Relaxed structures from a DFT study of an adlayer of SiH3 on Ru/Si-terminated CsCl-type RuSi(110)

They can include metastable forms and reference structures, such as a clean host or a free molecule. Learned potentials proposed many of the starting structures, and made any amorphous part.

A slab (H12Ru32Si36), relaxed in rev-vdW-DF2 with the first 32 atoms held:
80
Lattice="10.1525 0 0 -3.3842 9.5719 0 0 0 22.5" pbc="T T F"
Ru 0.846 1.196 6
Si 3.384 1.196 6
Ru 5.922 1.196 6
Si 8.46 1.196 6
Si 0 3.59 6
Ru 2.538 3.59 6
Si 5.076 3.59 6
Ru 7.614 3.59 6
Ru -0.846 5.982 6
Si 1.692 5.982 6
Ru 4.23 5.982 6
Si 6.768 5.982 6
Si -1.692 8.375 6
Ru 0.846 8.375 6
Si 3.384 8.375 6
Ru 5.922 8.375 6
Si 0 0 8.072
Ru 2.538 0 8.072
Si 5.076 0 8.072
Ru 7.614 0 8.072
Ru -0.846 2.393 8.072
Si 1.692 2.393 8.072
Ru 4.23 2.393 8.072
Si 6.768 2.393 8.072
Si -1.692 4.786 8.072
Ru 0.846 4.786 8.072
Si 3.384 4.786 8.072
Ru 5.922 4.786 8.072
Ru -2.538 7.179 8.072
Si 0 7.179 8.072
Ru 2.538 7.179 8.072
Si 5.076 7.179 8.072
Si 3.408 1.21 10.143
Ru 5.922 1.196 10.071
Si 8.436 1.183 10.144
Ru 2.489 3.624 10.133
Si 5.073 3.564 10.144
Ru 5.971 8.34 10.133
Si 3.387 8.401 10.144
Ru 0.846 1.196 10.161
Si -0.006 3.578 10.155
Ru 7.614 3.589 10.165
Ru -0.845 5.982 10.182
Si 1.7 5.99 10.154
Ru 4.23 5.982 10.162
Si 6.76 5.974 10.154
Si -1.687 8.386 10.154
Ru 0.846 8.376 10.166
Ru 7.592 0.012 12.086
Ru 4.253 2.378 12.086
Si 5.08 0.007 12.247
Si 10.078 0.017 12.194
Si 1.765 2.376 12.194
Si 6.763 2.385 12.246
Si 3.427 4.723 12.195
Si -1.68 4.803 12.202
Si -0.012 7.162 12.201
Si 5.034 7.242 12.195
Ru -0.832 2.419 12.284
Ru 5.94 4.814 12.285
Ru 2.514 7.152 12.286
Ru -0.867 9.549 12.285
Ru 0.86 4.772 12.353
Ru 7.603 7.188 12.351
H 2.66 0.193 13.973
H 9.193 2.197 13.974
H 5.795 4.605 13.976
H 2.678 7.351 13.976
Si 0.14 3.514 14.301
Si 1.816 5.866 14.301
Si 6.65 6.094 14.3
Si -1.825 8.444 14.299
H 1.155 2.74 15.089
H 2.892 5.166 15.078
H 5.579 6.79 15.087
H -2.836 9.212 15.099
H -0.759 4.144 15.313
H 7.546 5.46 15.315
H 0.927 6.495 15.324
H -0.916 7.811 15.302

A slab (H12Ru32Si36), relaxed in rev-vdW-DF2 with the first 32 atoms held:
80
Lattice="10.1525 0 0 -3.3842 9.5719 0 0 0 22.5" pbc="T T F"
Ru 0.846 1.196 6
Si 3.384 1.196 6
Ru 5.922 1.196 6
Si 8.46 1.196 6
Si 0 3.59 6
Ru 2.538 3.59 6
Si 5.076 3.59 6
Ru 7.614 3.59 6
Ru -0.846 5.982 6
Si 1.692 5.982 6
Ru 4.23 5.982 6
Si 6.768 5.982 6
Si -1.692 8.375 6
Ru 0.846 8.375 6
Si 3.384 8.375 6
Ru 5.922 8.375 6
Si 0 0 8.072
Ru 2.538 0 8.072
Si 5.076 0 8.072
Ru 7.614 0 8.072
Ru -0.846 2.393 8.072
Si 1.692 2.393 8.072
Ru 4.23 2.393 8.072
Si 6.768 2.393 8.072
Si -1.692 4.786 8.072
Ru 0.846 4.786 8.072
Si 3.384 4.786 8.072
Ru 5.922 4.786 8.072
Ru -2.538 7.179 8.072
Si 0 7.179 8.072
Ru 2.538 7.179 8.072
Si 5.076 7.179 8.072
Ru 0.845 1.196 10.144
Ru 5.921 1.197 10.108
Ru 2.519 3.61 10.13
Ru 7.614 3.589 10.145
Ru -0.82 5.971 10.13
Ru 4.253 5.971 10.133
Ru 0.828 8.393 10.133
Si 3.397 8.394 10.148
Ru 5.923 8.374 10.108
Si 3.363 1.169 10.182
Si 8.48 1.225 10.184
Si 0.007 3.6 10.177
Si 5.073 3.58 10.17
Si 1.709 6.007 10.196
Si 6.75 5.953 10.182
Si -1.7 8.369 10.171
Ru 7.704 0.125 12.178
Ru 4.132 2.263 12.18
Si 6.655 2.378 12.221
Si 1.65 2.456 12.205
Si 3.441 4.739 12.202
Si -1.618 4.768 12.206
Ru 7.526 7.042 12.18
Si -0.063 7.217 12.203
Ru 2.541 7.183 12.187
Si 5.029 7.26 12.222
Si 6.791 9.458 12.221
Si 1.786 9.555 12.223
Ru -0.816 2.439 12.256
Ru 5.903 4.726 12.263
Ru 0.908 4.871 12.267
Ru -0.898 9.535 12.263
H -0.821 2.422 14.028
H 0.876 4.825 14.019
H 5.877 4.754 14.028
H -0.862 9.518 14.028
Si 8.373 1.064 14.288
Si 3.476 1.313 14.292
Si 6.849 6.108 14.292
Si 1.852 6.201 14.285
H 9.337 0.35 15.189
H 4.468 0.635 15.189
H 7.38 1.728 15.195
H 2.516 2.018 15.203
H 7.832 5.437 15.204
H 2.83 5.507 15.188
H 5.879 6.818 15.189
H 0.878 6.889 15.195

A slab (H15Ru32Si37), relaxed in rev-vdW-DF2 with the first 32 atoms held:
84
Lattice="10.1525 0 0 -3.3842 9.5719 0 0 0 22.5" pbc="T T F"
Ru 0.846 1.196 6
Si 3.384 1.196 6
Ru 5.922 1.196 6
Si 8.46 1.196 6
Si 0 3.59 6
Ru 2.538 3.59 6
Si 5.076 3.59 6
Ru 7.614 3.59 6
Ru -0.846 5.982 6
Si 1.692 5.982 6
Ru 4.23 5.982 6
Si 6.768 5.982 6
Si -1.692 8.375 6
Ru 0.846 8.375 6
Si 3.384 8.375 6
Ru 5.922 8.375 6
Si 0 0 8.072
Ru 2.538 0 8.072
Si 5.076 0 8.072
Ru 7.614 0 8.072
Ru -0.846 2.393 8.072
Si 1.692 2.393 8.072
Ru 4.23 2.393 8.072
Si 6.768 2.393 8.072
Si -1.692 4.786 8.072
Ru 0.846 4.786 8.072
Si 3.384 4.786 8.072
Ru 5.922 4.786 8.072
Ru -2.538 7.179 8.072
Si 0 7.179 8.072
Ru 2.538 7.179 8.072
Si 5.076 7.179 8.072
Ru 0.873 1.166 10.09
Si 0.011 3.584 10.121
Ru 7.555 3.624 10.121
Si 6.76 5.971 10.139
Ru 0.864 8.355 10.141
Si 3.356 1.169 10.177
Ru 5.931 1.188 10.159
Si 8.498 1.228 10.158
Ru 2.522 3.595 10.155
Si 5.053 3.552 10.158
Ru -0.843 5.972 10.155
Si 1.689 5.989 10.15
Ru 4.225 5.979 10.175
Si -1.722 8.351 10.163
Si 3.397 8.405 10.163
Ru 5.913 8.372 10.153
Ru -0.761 2.475 12.063
Ru 4.162 2.335 12.236
Si 6.893 2.387 12.179
Si -1.639 4.744 12.209
Si 3.402 4.781 12.183
Si -0.039 7.215 12.213
Si 5.056 7.177 12.192
Ru -0.944 9.472 12.204
Si 1.569 9.566 12.191
Ru 7.678 0.046 12.293
Si -0.001 0.052 12.258
Si 1.679 2.357 12.262
Ru 0.915 4.908 12.299
Ru 7.521 7.04 12.251
Ru 2.587 7.289 12.34
Ru 5.865 4.655 12.356
H 7.772 0.232 13.989
H 4.091 2.229 13.968
H 0.77 4.67 13.991
H -2.457 7.155 13.983
Si 5.288 3.356 14.303
Si 6.683 5.852 14.314
Si 1.809 6.05 14.297
Si 3.172 8.595 14.287
Si -1.317 9.551 14.656
H 6.328 2.507 14.968
H 2.125 9.426 14.969
H 0.614 0.069 15.051
H 2.805 5.335 15.15
H 7.656 5.146 15.213
H 5.722 6.56 15.211
H 0.869 6.721 15.248
H 2.717 1.155 15.33
H 4.523 3.991 15.421
H 3.954 7.964 15.395
H -0.824 8.331 15.377

A slab (H15Ru32Si37), relaxed in rev-vdW-DF2 with the first 32 atoms held:
84
Lattice="10.1525 0 0 -3.3842 9.5719 0 0 0 22.5" pbc="T T F"
Ru 0.846 1.196 6
Si 3.384 1.196 6
Ru 5.922 1.196 6
Si 8.46 1.196 6
Si 0 3.59 6
Ru 2.538 3.59 6
Si 5.076 3.59 6
Ru 7.614 3.59 6
Ru -0.846 5.982 6
Si 1.692 5.982 6
Ru 4.23 5.982 6
Si 6.768 5.982 6
Si -1.692 8.375 6
Ru 0.846 8.375 6
Si 3.384 8.375 6
Ru 5.922 8.375 6
Si 0 0 8.072
Ru 2.538 0 8.072
Si 5.076 0 8.072
Ru 7.614 0 8.072
Ru -0.846 2.393 8.072
Si 1.692 2.393 8.072
Ru 4.23 2.393 8.072
Si 6.768 2.393 8.072
Si -1.692 4.786 8.072
Ru 0.846 4.786 8.072
Si 3.384 4.786 8.072
Ru 5.922 4.786 8.072
Ru -2.538 7.179 8.072
Si 0 7.179 8.072
Ru 2.538 7.179 8.072
Si 5.076 7.179 8.072
Ru 0.85 1.195 10.139
Si 3.392 1.206 10.13
Ru 5.904 1.22 10.14
Ru 2.566 3.58 10.141
Ru -0.848 5.992 10.105
Ru 0.843 8.379 10.139
Ru 5.932 8.377 10.105
Si 8.46 1.177 10.18
Si -0.034 3.555 10.174
Si 5.099 3.623 10.172
Ru 7.616 3.583 10.155
Si 1.674 5.975 10.18
Ru 4.224 5.982 10.153
Si 6.786 6.009 10.162
Si 3.363 8.331 10.173
Si -1.67 8.407 10.159
Si 5.088 0.007 12.173
Ru 2.632 0.134 12.248
Si 6.809 2.282 12.217
Si 1.693 2.406 12.173
Ru 0.717 4.642 12.179
Si 3.27 4.787 12.218
Si -1.727 4.904 12.188
Ru 5.973 4.863 12.244
Si 5.199 7.187 12.189
Ru -2.448 7.305 12.184
Ru 4.137 9.402 12.178
Ru 9.281 2.285 12.269
Ru 4.316 2.509 12.345
Si -0.007 7.112 12.269
Ru 2.444 7.119 12.268
Si 6.709 9.543 12.269
H 9.249 2.342 14.036
H 6.06 4.99 13.966
H 2.506 7.107 14.035
H -0.863 9.525 13.975
Si 3.453 1.317 14.298
Si 5.128 3.637 14.313
Si -0.162 3.838 14.275
Si 3.662 8.311 14.275
Si -2.347 7.452 14.65
H -1.304 4.505 14.987
H 4.671 7.463 14.995
H 4.424 0.638 15.208
H 2.47 2.004 15.186
H 6.118 2.946 15.201
H 4.153 4.319 15.223
H -0.948 7.367 15.201
H -2.889 8.746 15.198
H 7.033 6.365 15.339
H 0.76 3.383 15.359
H 2.916 9.03 15.351

A slab (H15Ru32Si37), relaxed in rev-vdW-DF2 with the first 32 atoms held:
84
Lattice="10.1525 0 0 -3.3842 9.5719 0 0 0 22.5" pbc="T T F"
Ru 0.846 1.196 6
Si 3.384 1.196 6
Ru 5.922 1.196 6
Si 8.46 1.196 6
Si 0 3.59 6
Ru 2.538 3.59 6
Si 5.076 3.59 6
Ru 7.614 3.59 6
Ru -0.846 5.982 6
Si 1.692 5.982 6
Ru 4.23 5.982 6
Si 6.768 5.982 6
Si -1.692 8.375 6
Ru 0.846 8.375 6
Si 3.384 8.375 6
Ru 5.922 8.375 6
Si 0 0 8.072
Ru 2.538 0 8.072
Si 5.076 0 8.072
Ru 7.614 0 8.072
Ru -0.846 2.393 8.072
Si 1.692 2.393 8.072
Ru 4.23 2.393 8.072
Si 6.768 2.393 8.072
Si -1.692 4.786 8.072
Ru 0.846 4.786 8.072
Si 3.384 4.786 8.072
Ru 5.922 4.786 8.072
Ru -2.538 7.179 8.072
Si 0 7.179 8.072
Ru 2.538 7.179 8.072
Si 5.076 7.179 8.072
Si 8.451 1.185 10.14
Ru 2.558 3.573 10.141
Ru 7.651 3.554 10.104
Ru -0.869 5.991 10.131
Ru 4.182 6.011 10.116
Si 6.773 5.969 10.125
Si -1.684 8.377 10.145
Ru 0.845 1.19 10.166
Si 3.394 1.216 10.16
Ru 5.935 1.181 10.168
Si -0.023 3.567 10.163
Si 5.092 3.638 10.151
Si 1.682 5.95 10.177
Si 3.362 8.349 10.162
Ru 0.825 8.389 10.167
Ru 5.923 8.368 10.163
Ru 5.968 4.864 12.075
Ru 9.17 2.297 12.25
Si 1.645 2.418 12.22
Si 6.714 2.491 12.178
Ru 0.779 4.684 12.2
Si 3.377 4.783 12.246
Si 0.041 7.093 12.187
Ru 2.487 7.132 12.237
Si 5.149 7.145 12.203
Si 1.697 9.566 12.191
Si 6.763 9.57 12.182
Ru 4.268 2.439 12.263
Si 8.454 4.792 12.261
Ru -2.427 7.244 12.276
Ru 2.552 0.112 12.35
Ru 4.207 9.435 12.365
H -0.788 2.337 13.991
H 4.372 2.666 13.951
H 2.42 7.048 13.985
H 7.513 7.071 13.964
Si 3.413 1.248 14.297
Si 8.171 1.198 14.308
Si 3.607 8.171 14.322
Si -1.535 8.396 14.288
Si 0.489 4.701 14.664
H 7.129 1.999 15.027
H 4.628 7.312 15.006
H -0.918 5.006 15.107
H -0.513 7.664 15.101
H 4.417 0.575 15.178
H 2.473 1.95 15.22
H 0.786 3.386 15.316
H -2.468 9.019 15.278
H 8.993 0.549 15.38
H 1.359 5.707 15.362
H 2.841 8.842 15.42

A slab (H15Ru32Si37), relaxed in rev-vdW-DF2 with the first 32 atoms held:
84
Lattice="10.1525 0 0 -3.3842 9.5719 0 0 0 22.5" pbc="T T F"
Ru 0.846 1.196 6
Si 3.384 1.196 6
Ru 5.922 1.196 6
Si 8.46 1.196 6
Si 0 3.59 6
Ru 2.538 3.59 6
Si 5.076 3.59 6
Ru 7.614 3.59 6
Ru -0.846 5.982 6
Si 1.692 5.982 6
Ru 4.23 5.982 6
Si 6.768 5.982 6
Si -1.692 8.375 6
Ru 0.846 8.375 6
Si 3.384 8.375 6
Ru 5.922 8.375 6
Si 0 0 8.072
Ru 2.538 0 8.072
Si 5.076 0 8.072
Ru 7.614 0 8.072
Ru -0.846 2.393 8.072
Si 1.692 2.393 8.072
Ru 4.23 2.393 8.072
Si 6.768 2.393 8.072
Si -1.692 4.786 8.072
Ru 0.846 4.786 8.072
Si 3.384 4.786 8.072
Ru 5.922 4.786 8.072
Ru -2.538 7.179 8.072
Si 0 7.179 8.072
Ru 2.538 7.179 8.072
Si 5.076 7.179 8.072
Ru 0.852 1.19 10.148
Ru 5.947 1.188 10.139
Ru 2.533 3.604 10.106
Ru 7.633 3.568 10.133
Ru -0.868 6 10.131
Ru 4.211 5.994 10.127
Ru 0.852 8.372 10.141
Si 3.389 8.387 10.13
Si 3.352 1.166 10.175
Si 8.482 1.222 10.166
Si 0.02 3.614 10.161
Si 5.051 3.571 10.151
Si 6.753 5.944 10.19
Si 1.713 6.01 10.162
Si -1.698 8.356 10.186
Ru 5.918 8.382 10.165
Si 5.089 0.027 12.179
Ru 4.103 2.27 12.178
Ru -0.771 2.436 12.236
Si 6.658 2.409 12.226
Si 1.669 2.526 12.198
Si -1.632 4.748 12.168
Ru 5.904 4.75 12.185
Ru 0.916 4.912 12.191
Si 5.074 7.131 12.167
Ru 2.633 7.304 12.247
Si -3.339 9.518 12.209
Ru 7.669 0.131 12.347
Si 3.399 4.749 12.278
Ru 7.542 7.075 12.276
Si -0.031 7.169 12.257
Ru -0.855 9.474 12.262
H -0.736 2.613 13.954
H 2.498 7.149 13.972
H 7.608 7.077 14.033
H -0.903 9.531 14.029
Si 8.459 1.278 14.312
Si 3.244 1.442 14.273
Si 6.8 5.589 14.273
Si 3.493 8.473 14.299
Si 0.992 5.063 14.661
H 2.115 2.108 15.006
H 7.913 4.889 14.998
H 9.421 0.596 15.236
H 7.48 2.002 15.184
H 2.387 4.987 15.219
H 0.441 6.354 15.203
H 4.488 7.773 15.165
H 2.533 9.136 15.232
H 4.179 0.968 15.338
H 0.219 3.974 15.347
H 5.903 6.114 15.346

A slab (H18Ru32Si38), relaxed in rev-vdW-DF2 with the first 32 atoms held:
88
Lattice="10.1525 0 0 -3.3842 9.5719 0 0 0 22.5" pbc="T T F"
Ru 0.846 1.196 6
Si 3.384 1.196 6
Ru 5.922 1.196 6
Si 8.46 1.196 6
Si 0 3.59 6
Ru 2.538 3.59 6
Si 5.076 3.59 6
Ru 7.614 3.59 6
Ru -0.846 5.982 6
Si 1.692 5.982 6
Ru 4.23 5.982 6
Si 6.768 5.982 6
Si -1.692 8.375 6
Ru 0.846 8.375 6
Si 3.384 8.375 6
Ru 5.922 8.375 6
Si 0 0 8.072
Ru 2.538 0 8.072
Si 5.076 0 8.072
Ru 7.614 0 8.072
Ru -0.846 2.393 8.072
Si 1.692 2.393 8.072
Ru 4.23 2.393 8.072
Si 6.768 2.393 8.072
Si -1.692 4.786 8.072
Ru 0.846 4.786 8.072
Si 3.384 4.786 8.072
Ru 5.922 4.786 8.072
Ru -2.538 7.179 8.072
Si 0 7.179 8.072
Ru 2.538 7.179 8.072
Si 5.076 7.179 8.072
Si 8.477 1.212 10.131
Si 5.061 3.577 10.131
Ru -0.837 5.973 10.136
Ru 4.242 5.976 10.126
Ru 0.833 8.389 10.133
Ru 5.909 8.388 10.126
Ru 0.832 1.211 10.163
Si 3.364 1.165 10.155
Ru 5.924 1.197 10.156
Si 0.023 3.622 10.158
Ru 2.556 3.574 10.161
Ru 7.615 3.59 10.156
Si 1.708 6.03 10.177
Si 6.74 5.963 10.157
Si -1.705 8.329 10.169
Si 3.411 8.398 10.151
Ru 7.755 0.126 12.248
Si 1.691 2.39 12.187
Si 6.773 2.392 12.165
Ru 5.778 4.662 12.246
Si 8.405 4.816 12.215
Ru 0.913 4.865 12.232
Si 3.345 4.884 12.187
Ru 7.515 7.054 12.209
Si -0.015 7.167 12.237
Ru 2.61 7.292 12.206
Si -3.334 9.464 12.169
Ru -0.9 9.482 12.232
Si 1.749 9.546 12.204
Ru 4.177 2.234 12.347
Ru -0.8 2.557 12.348
Si 5.059 7.177 12.277
H 7.579 0.023 13.971
H 5.991 4.75 13.967
H 1.032 4.93 13.961
H -0.993 9.359 13.953
Si 3.452 1.047 14.308
Si 8.765 1.201 14.281
Si 4.928 3.477 14.3
Si -0.099 3.742 14.318
Si 7.139 7.114 14.662
Si 2.34 7.256 14.673
H 9.838 0.43 14.982
H 4.458 0.294 15.114
H -1.079 4.544 15.106
H 0.902 7.315 15.117
H 5.724 7.467 15.051
H 5.88 2.806 15.241
H 3.935 4.186 15.158
H 2.553 1.712 15.3
H 0.77 3.056 15.325
H 7.359 5.8 15.343
H 2.858 5.995 15.294
H 7.947 1.819 15.373
H -2.139 8.108 15.372
H 3.037 8.38 15.38

A slab (H18Ru32Si38), relaxed in rev-vdW-DF2 with the first 32 atoms held:
88
Lattice="10.1525 0 0 -3.3842 9.5719 0 0 0 22.5" pbc="T T F"
Ru 0.846 1.196 6
Si 3.384 1.196 6
Ru 5.922 1.196 6
Si 8.46 1.196 6
Si 0 3.59 6
Ru 2.538 3.59 6
Si 5.076 3.59 6
Ru 7.614 3.59 6
Ru -0.846 5.982 6
Si 1.692 5.982 6
Ru 4.23 5.982 6
Si 6.768 5.982 6
Si -1.692 8.375 6
Ru 0.846 8.375 6
Si 3.384 8.375 6
Ru 5.922 8.375 6
Si 0 0 8.072
Ru 2.538 0 8.072
Si 5.076 0 8.072
Ru 7.614 0 8.072
Ru -0.846 2.393 8.072
Si 1.692 2.393 8.072
Ru 4.23 2.393 8.072
Si 6.768 2.393 8.072
Si -1.692 4.786 8.072
Ru 0.846 4.786 8.072
Si 3.384 4.786 8.072
Ru 5.922 4.786 8.072
Ru -2.538 7.179 8.072
Si 0 7.179 8.072
Ru 2.538 7.179 8.072
Si 5.076 7.179 8.072
Ru 0.846 1.197 10.109
Ru 5.922 1.197 10.143
Ru 2.546 3.59 10.145
Si 5.093 3.598 10.136
Ru 7.595 3.604 10.136
Ru 0.865 8.361 10.136
Si 3.368 8.367 10.136
Ru 5.914 8.375 10.144
Si 3.398 1.238 10.154
Si 8.446 1.155 10.154
Si -0.008 3.556 10.172
Ru -0.846 5.982 10.161
Si 1.659 5.951 10.158
Ru 4.23 5.983 10.169
Si 6.801 6.014 10.158
Si -1.684 8.409 10.172
Si 5.031 0.03 12.212
Ru 2.611 0.14 12.188
Ru 9.234 2.252 12.187
Si 6.813 2.364 12.211
Si -1.646 4.655 12.186
Si 3.363 4.803 12.166
Si 5.098 7.162 12.166
Si -0.046 7.309 12.186
Si 0.054 0.028 12.257
Si 1.638 2.365 12.257
Ru 4.356 2.534 12.253
Ru 0.816 4.677 12.252
Ru 6.043 4.895 12.341
Ru 2.419 7.07 12.34
Ru -2.509 7.289 12.252
Ru 4.105 9.431 12.253
H 7.599 -0.001 13.989
H 4.242 2.397 13.99
H 0.754 4.6 13.992
H -2.447 7.366 13.991
Si 5.039 3.848 14.295
Si 7.106 5.824 14.29
Si 1.355 6.141 14.29
Si 3.42 8.119 14.295
Si 2.639 0.35 14.655
Si 9.202 2.044 14.654
H 8.28 5.128 14.912
H 0.182 6.839 14.912
H 3.968 4.575 15.039
H 4.491 7.394 15.042
H 4.018 0.284 15.24
H 9.73 0.728 15.156
H 2.11 1.666 15.155
H 7.822 2.111 15.237
H 5.935 3.268 15.343
H 2.521 8.7 15.341
H -0.155 3.107 15.354
H 2.197 5.707 15.449
H 6.263 6.259 15.449
H -1.542 8.859 15.353

A slab (H18Ru32Si38), relaxed in rev-vdW-DF2 with the first 32 atoms held:
88
Lattice="10.1525 0 0 -3.3842 9.5719 0 0 0 22.5" pbc="T T F"
Ru 0.846 1.196 6
Si 3.384 1.196 6
Ru 5.922 1.196 6
Si 8.46 1.196 6
Si 0 3.59 6
Ru 2.538 3.59 6
Si 5.076 3.59 6
Ru 7.614 3.59 6
Ru -0.846 5.982 6
Si 1.692 5.982 6
Ru 4.23 5.982 6
Si 6.768 5.982 6
Si -1.692 8.375 6
Ru 0.846 8.375 6
Si 3.384 8.375 6
Ru 5.922 8.375 6
Si 0 0 8.072
Ru 2.538 0 8.072
Si 5.076 0 8.072
Ru 7.614 0 8.072
Ru -0.846 2.393 8.072
Si 1.692 2.393 8.072
Ru 4.23 2.393 8.072
Si 6.768 2.393 8.072
Si -1.692 4.786 8.072
Ru 0.846 4.786 8.072
Si 3.384 4.786 8.072
Ru 5.922 4.786 8.072
Ru -2.538 7.179 8.072
Si 0 7.179 8.072
Ru 2.538 7.179 8.072
Si 5.076 7.179 8.072
Ru 0.843 1.203 10.146
Si 3.368 1.158 10.145
Ru 5.919 1.193 10.142
Si 8.477 1.214 10.129
Ru 2.566 3.566 10.148
Si 5.074 3.577 10.125
Ru 4.239 5.972 10.114
Ru 0.834 8.377 10.125
Si 3.4 8.395 10.141
Ru 5.899 8.395 10.115
Si 0.012 3.627 10.168
Ru 7.628 3.579 10.169
Ru -0.859 5.971 10.164
Si 1.691 6.009 10.165
Si 6.76 5.958 10.18
Si -1.725 8.315 10.179
Ru 7.709 0.136 12.236
Si 1.738 2.376 12.164
Si 6.759 2.404 12.159
Ru 5.776 4.675 12.231
Ru 0.915 4.835 12.221
Si 3.331 4.883 12.154
Ru 7.424 7.143 12.225
Si 0.056 7.191 12.191
Si 5.027 7.181 12.211
Ru 2.617 7.292 12.194
Si -3.348 9.545 12.165
Ru -0.902 9.474 12.225
Si 1.768 9.541 12.195
Ru 4.191 2.213 12.337
Ru -0.725 2.471 12.349
Si 8.399 4.756 12.505
H 5.778 4.856 13.973
H 0.963 4.953 13.964
H 7.285 7.337 13.992
H -1.037 9.394 13.951
H 4.231 9.533 13.962
Si 3.607 0.922 14.279
Si 8.616 1.272 14.3
Si 0.254 3.483 14.293
Si 4.758 3.55 14.273
Si -1.975 6.024 14.46
Si 3.024 7.184 14.639
H 4.623 0.047 14.937
H 1.363 2.804 15.028
H 3.661 4.265 14.994
H 4.423 6.763 15.018
H -0.798 6.679 15.113
H 9.597 0.522 15.156
H 7.673 1.946 15.245
H 5.627 2.962 15.343
H 2.877 8.497 15.343
H 2.872 1.56 15.414
H -0.65 4.034 15.361
H 2.111 6.228 15.354
H 7.184 5.566 15.475

A slab (H18Ru32Si38), relaxed in rev-vdW-DF2 with the first 32 atoms held:
88
Lattice="10.1525 0 0 -3.3842 9.5719 0 0 0 22.5" pbc="T T F"
Ru 0.846 1.196 6
Si 3.384 1.196 6
Ru 5.922 1.196 6
Si 8.46 1.196 6
Si 0 3.59 6
Ru 2.538 3.59 6
Si 5.076 3.59 6
Ru 7.614 3.59 6
Ru -0.846 5.982 6
Si 1.692 5.982 6
Ru 4.23 5.982 6
Si 6.768 5.982 6
Si -1.692 8.375 6
Ru 0.846 8.375 6
Si 3.384 8.375 6
Ru 5.922 8.375 6
Si 0 0 8.072
Ru 2.538 0 8.072
Si 5.076 0 8.072
Ru 7.614 0 8.072
Ru -0.846 2.393 8.072
Si 1.692 2.393 8.072
Ru 4.23 2.393 8.072
Si 6.768 2.393 8.072
Si -1.692 4.786 8.072
Ru 0.846 4.786 8.072
Si 3.384 4.786 8.072
Ru 5.922 4.786 8.072
Ru -2.538 7.179 8.072
Si 0 7.179 8.072
Ru 2.538 7.179 8.072
Si 5.076 7.179 8.072
Si 3.386 1.179 10.126
Ru 5.906 1.178 10.085
Si -0.001 3.604 10.133
Ru 2.538 3.585 10.143
Ru 7.631 3.609 10.101
Si 1.714 6.024 10.149
Ru 4.225 5.985 10.142
Ru 5.936 8.371 10.139
Ru 0.838 1.196 10.155
Si 8.447 1.263 10.172
Si 5.108 3.531 10.182
Si 6.724 5.943 10.17
Ru -0.821 5.976 10.168
Si -1.713 8.343 10.154
Ru 0.821 8.381 10.164
Si 3.425 8.413 10.172
Si 1.689 2.38 12.139
Si 3.41 4.73 12.138
Si 8.349 4.788 12.148
Si 5.214 0.023 12.155
Si 10.109 0.043 12.207
Ru 7.702 0.134 12.222
Ru 4.173 2.218 12.241
Ru 5.811 4.657 12.248
Ru 7.539 7.079 12.241
Si 0.006 7.176 12.184
Si 5.077 7.224 12.226
Ru 2.602 7.283 12.241
Ru -0.797 2.582 12.262
Ru 1.003 4.887 12.34
Ru -0.998 9.47 12.338
Si 6.802 2.332 12.884
H 3.925 2.55 13.92
H -0.688 2.313 13.979
H 5.474 4.984 13.957
H 7.444 6.924 13.95
H 2.562 7.452 13.964
Si 3.4 0.95 14.268
Si 0.09 3.788 14.289
Si 1.993 5.895 14.29
Si -1.79 8.329 14.297
Si 6.258 3.691 14.673
Si 4.452 9.37 14.673
H 4.503 0.29 15.029
H 3.154 5.241 14.978
H -0.893 4.51 15.142
H 5.026 8.04 15.088
H -0.825 7.65 15.22
H -2.784 9 15.185
H 2.507 1.529 15.321
H 1.048 3.157 15.252
H 3.105 9.39 15.33
H 8.652 0.836 15.39
H 1.112 6.382 15.398
H 5.097 3.295 15.522
H 7.255 4.44 15.489

A slab (H21Ru32Si39), relaxed in rev-vdW-DF2 with the first 32 atoms held:
92
Lattice="10.1525 0 0 -3.3842 9.5719 0 0 0 22.5" pbc="T T F"
Ru 0.846 1.196 6
Si 3.384 1.196 6
Ru 5.922 1.196 6
Si 8.46 1.196 6
Si 0 3.59 6
Ru 2.538 3.59 6
Si 5.076 3.59 6
Ru 7.614 3.59 6
Ru -0.846 5.982 6
Si 1.692 5.982 6
Ru 4.23 5.982 6
Si 6.768 5.982 6
Si -1.692 8.375 6
Ru 0.846 8.375 6
Si 3.384 8.375 6
Ru 5.922 8.375 6
Si 0 0 8.072
Ru 2.538 0 8.072
Si 5.076 0 8.072
Ru 7.614 0 8.072
Ru -0.846 2.393 8.072
Si 1.692 2.393 8.072
Ru 4.23 2.393 8.072
Si 6.768 2.393 8.072
Si -1.692 4.786 8.072
Ru 0.846 4.786 8.072
Si 3.384 4.786 8.072
Ru 5.922 4.786 8.072
Ru -2.538 7.179 8.072
Si 0 7.179 8.072
Ru 2.538 7.179 8.072
Si 5.076 7.179 8.072
Si 3.371 1.168 10.117
Ru 5.907 1.192 10.138
Si 8.483 1.219 10.134
Si 0.008 3.613 10.126
Ru 7.603 3.596 10.146
Ru 4.233 5.945 10.113
Si 1.733 6.016 10.138
Si -1.742 8.333 10.149
Ru 5.927 8.411 10.098
Ru 0.854 1.199 10.157
Ru 2.531 3.582 10.152
Si 5.069 3.571 10.151
Ru -0.859 5.99 10.172
Si 6.694 5.992 10.2
Ru 0.854 8.366 10.163
Si 3.462 8.363 10.195
Si 1.677 2.391 12.136
Si 6.774 2.36 12.147
Si 3.453 4.772 12.115
Si 8.395 4.842 12.149
Ru 7.684 0.166 12.245
Ru -0.74 2.571 12.248
Si 0.069 7.182 12.171
Si 1.758 9.536 12.167
Si 6.723 9.566 12.184
Ru 4.099 2.2 12.253
Ru 0.95 4.934 12.304
Ru 7.371 7.102 12.298
Ru 2.699 7.254 12.296
Ru -0.962 9.385 12.312
Ru 5.895 4.535 12.366
Si 5.056 7.571 13.222
H 5.317 5.237 13.776
H 4.011 2.472 13.95
H 7.603 6.71 13.939
H -0.818 2.477 13.989
H 2.423 7.533 13.952
Si 2.036 5.832 14.24
Si 3.242 0.982 14.268
Si 0.019 3.908 14.274
Si -1.645 8.161 14.254
Si 7.446 0.67 14.537
Si 6.146 3.758 14.609
H 6.635 2.172 14.707
H 3.176 5.085 14.866
H -0.996 4.673 15.053
H -0.64 7.418 15.08
H 4.256 0.337 15.163
H 2.272 1.632 15.201
H 0.917 3.306 15.311
H -2.547 8.817 15.251
H 8.565 1.129 15.415
H 1.231 6.29 15.419
H 3.093 9.514 15.425
H 4.962 3.565 15.502
H 7.246 4.303 15.453
Si 5.097 7.336 15.63
H 6.058 6.238 15.973
H 3.771 6.991 16.227
H 5.58 8.546 16.364
